Relaxed structures from a DFT study of the gas-phase reaction Hf(CH3O)3Cp + HOSiH2OSiH2OH → Hf(OSiH2OSiH2OH)(CH3O)3 + CpH; second reactant: a molecular model of a pair of neighbouring silanols, surface modeled: silica

They can include metastable forms and fragments. Learned potentials proposed many of the starting structures.

The products' complex (8 C, 20 H, 1 Hf, 6 O and 2 Si atoms, singlet), relaxed in ωB97X-D3(BJ):
37
pbc="F F F"
Hf 0.571 -1.267 -0.649
C 3.356 0.096 -0.058
H 3.538 0.644 0.887
H 3.758 -0.927 0.064
H 3.936 0.599 -0.853
O 1.992 0.086 -0.371
C 2.327 -4.063 -0.416
H 3.417 -3.911 -0.314
H 1.987 -4.677 0.437
H 2.146 -4.634 -1.344
O 1.658 -2.843 -0.448
C -1.511 -1.832 1.868
H -2.379 -1.16 1.997
H -1.894 -2.857 1.714
H -0.928 -1.824 2.807
O -0.729 -1.42 0.791
C -0.01 3.572 0.501
H 0.4 4.293 -0.21
C -1.435 3.473 0.871
H -2.227 4.109 0.47
C -1.585 2.481 1.775
H -2.52 2.163 2.241
C -0.247 1.861 2.067
H 0.025 1.959 3.134
C 0.692 2.64 1.187
H 1.766 2.459 1.128
O -0.537 0.792 -1.01
H -0.23 0.779 1.841
Si -2.186 0.896 -1.271
H -2.944 0.542 -0.056
H -2.497 2.27 -1.723
O -2.484 -0.192 -2.436
Si -1.508 -1.196 -3.325
H -2.344 -2.363 -3.698
H -1.09 -0.455 -4.543
O -0.23 -1.633 -2.449
H -0.054 1.537 -0.608

The reactants' complex (8 C, 20 H, 1 Hf, 6 O and 2 Si atoms, singlet), relaxed in ωB97X-D3(BJ):
37
pbc="F F F"
Hf 0.478 0.027 0.077
C 0.57 -2.909 1.46
H 1.593 -3.293 1.631
H 0.159 -2.598 2.441
H -0.045 -3.753 1.096
O 0.572 -1.869 0.541
C 3.318 1.114 -1.041
H 3.71 1.185 -2.072
H 3.21 2.148 -0.658
H 4.091 0.61 -0.429
O 2.111 0.417 -1.019
C -2.641 -0.798 0.42
H -3.48 -1.08 -0.238
H -2.21 -1.714 0.851
H -3.036 -0.163 1.232
O -1.65 -0.114 -0.315
C -0.378 1.635 1.824
H -1.343 2.1 1.62
C 0.884 2.13 1.418
H 1.062 3.049 0.861
C 1.872 1.205 1.844
H 2.945 1.289 1.678
C 1.22 0.142 2.505
H 1.703 -0.74 2.924
C -0.173 0.402 2.489
H -0.949 -0.242 2.904
O -0.521 1.669 -1.205
H -0.116 2.312 -1.793
Si -2.135 1.214 -1.628
H -3.334 1.458 -0.776
H -2.29 2.384 -2.574
O -2.202 0 -2.778
Si -1.281 -1.336 -2.716
H -1.021 -1.794 -4.101
H -1.868 -2.419 -1.903
O 0.206 -0.99 -2.033
H 0.97 -0.677 -2.534

An intermediate (8 C, 20 H, 1 Hf, 6 O and 2 Si atoms, singlet), relaxed in ωB97X-D3(BJ):
37
pbc="F F F"
Hf 0.146 -0.585 -0.288
C 3.318 -0.659 -0.349
H 3.881 0.204 0.058
H 3.936 -1.112 -1.146
H 3.216 -1.408 0.46
O 2.074 -0.257 -0.849
C 0.413 -2.36 2.486
H -0.55 -2.234 3.015
H 0.596 -3.441 2.356
H 1.214 -1.956 3.134
O 0.394 -1.708 1.258
C -1.149 -2.856 -2.277
H -1.14 -3.749 -1.626
H -2.2 -2.622 -2.525
H -0.622 -3.107 -3.215
O -0.539 -1.771 -1.648
C -0.289 2.854 1.405
H -0.042 3.921 1.56
C -0.731 2.194 2.681
H -1.626 2.482 3.236
C 0.126 1.205 3.003
H 0.061 0.543 3.869
C 1.179 1.133 1.972
H 2.03 0.448 1.996
C 0.94 2.074 1.025
H 1.565 2.286 0.155
O -1.591 0.39 0.073
H -1.069 2.811 0.628
Si -2.848 0.568 -0.912
H -3.698 -0.649 -0.97
H -3.671 1.74 -0.516
O -2.335 0.863 -2.463
Si -0.917 0.945 -3.232
H -0.673 -0.219 -4.111
H -0.842 2.202 -4.014
O 0.25 1.014 -2.034
H 1.193 0.816 -2.194

The products' complex (8 C, 20 H, 1 Hf, 6 O and 2 Si atoms, singlet), relaxed in ωB97X-D3(BJ):
37
pbc="F F F"
Hf -0.04 -1.066 1.07
C 1.384 -3.629 2.583
H 1.569 -4.457 1.876
H 0.626 -3.965 3.314
H 2.323 -3.431 3.131
O 0.955 -2.489 1.908
C -2.81 -0.585 2.755
H -2.681 -0.759 3.838
H -3.746 -1.078 2.439
H -2.926 0.502 2.593
O -1.725 -1.09 2.039
C 2.6 0.499 1.786
H 2.66 1.289 2.557
H 3.292 0.774 0.967
H 2.963 -0.445 2.232
O 1.29 0.376 1.306
C 1.715 1.281 -1.972
H 2.749 1.325 -2.36
C 0.703 1.404 -3.077
H 0.617 0.7 -3.907
C -0.058 2.499 -2.871
H -0.875 2.847 -3.507
C 0.383 3.162 -1.629
H -0.054 4.079 -1.223
C 1.41 2.463 -1.092
H 1.954 2.701 -0.178
O -1.086 0.844 0.075
H 1.633 0.322 -1.429
Si -2.414 0.691 -0.931
H -3.521 0.265 -0.053
H -2.685 2.004 -1.554
O -2.135 -0.428 -2.071
Si -1.136 -1.748 -2.115
H -2.003 -2.951 -2.184
H -0.32 -1.642 -3.349
O -0.206 -1.767 -0.8
H -0.407 1.501 -0.169

The reactants' complex (8 C, 20 H, 1 Hf, 6 O and 2 Si atoms, singlet), relaxed in ωB97X-D3(BJ):
37
pbc="F F F"
Hf 0.45 -0.128 0.119
C -0.512 -2.848 1.607
H -0.896 -2.36 2.525
H -1.317 -3.498 1.215
H 0.33 -3.502 1.902
O -0.117 -1.923 0.65
C 3.559 -0.08 -0.786
H 3.761 0.955 -0.447
H 4.025 -0.196 -1.782
H 4.086 -0.766 -0.095
O 2.194 -0.358 -0.844
C -2.782 0.129 0.208
H -3.002 0.901 0.965
H -3.617 0.101 -0.512
H -2.71 -0.853 0.7
O -1.57 0.409 -0.456
C 2.024 0.638 1.959
H 3.075 0.363 1.885
C 1.016 -0.118 2.596
H 1.154 -1.081 3.084
C -0.212 0.576 2.452
H -1.182 0.242 2.82
C 0.044 1.769 1.733
H -0.699 2.508 1.433
C 1.424 1.805 1.42
H 1.931 2.583 0.85
O 0.012 -1.123 -1.974
H 0.871 -1.108 -2.414
Si -1.451 -1.001 -2.778
H -1.253 -1.596 -4.121
H -2.423 -1.785 -1.992
O -1.871 0.556 -2.96
Si -1.491 1.745 -1.847
H -2.601 2.417 -1.11
H -1.181 2.846 -2.837
O 0.147 1.671 -1.299
H 0.784 2.11 -1.869

An intermediate (8 C, 20 H, 1 Hf, 6 O and 2 Si atoms, singlet), relaxed in ωB97X-D3(BJ):
37
pbc="F F F"
Hf 0.22 0.556 1.421
C 2.059 -2 1.417
H 2.617 -2.337 0.522
H 2.753 -1.416 2.049
H 1.757 -2.901 1.981
O 0.937 -1.249 1.046
C 2.388 1.768 3.591
H 2.85 2.696 3.208
H 3.199 1.096 3.925
H 1.774 2.029 4.473
O 1.614 1.159 2.607
C -2.633 0.369 2.997
H -2.551 -0.001 4.035
H -3.323 1.232 2.997
H -3.085 -0.431 2.382
O -1.383 0.741 2.503
C 0.993 -0.326 -3.139
H 1.454 0.582 -3.53
C -0.282 -0.917 -3.673
H -0.177 -1.218 -4.732
C -0.498 -2.119 -2.793
H -1.334 -2.814 -2.896
C 0.523 -2.212 -1.909
H 0.659 -2.991 -1.156
C 1.45 -1.083 -2.12
H 2.35 -0.904 -1.53
O 0.33 1.948 -0.019
H -1.119 -0.196 -3.644
Si -0.363 2.634 -1.296
H 0.56 2.744 -2.451
H -0.906 3.974 -0.957
O -1.644 1.697 -1.793
Si -2.438 0.551 -0.96
H -3.317 1.142 0.068
H -3.175 -0.312 -1.909
O -1.361 -0.399 -0.105
H -0.896 -1.091 -0.611
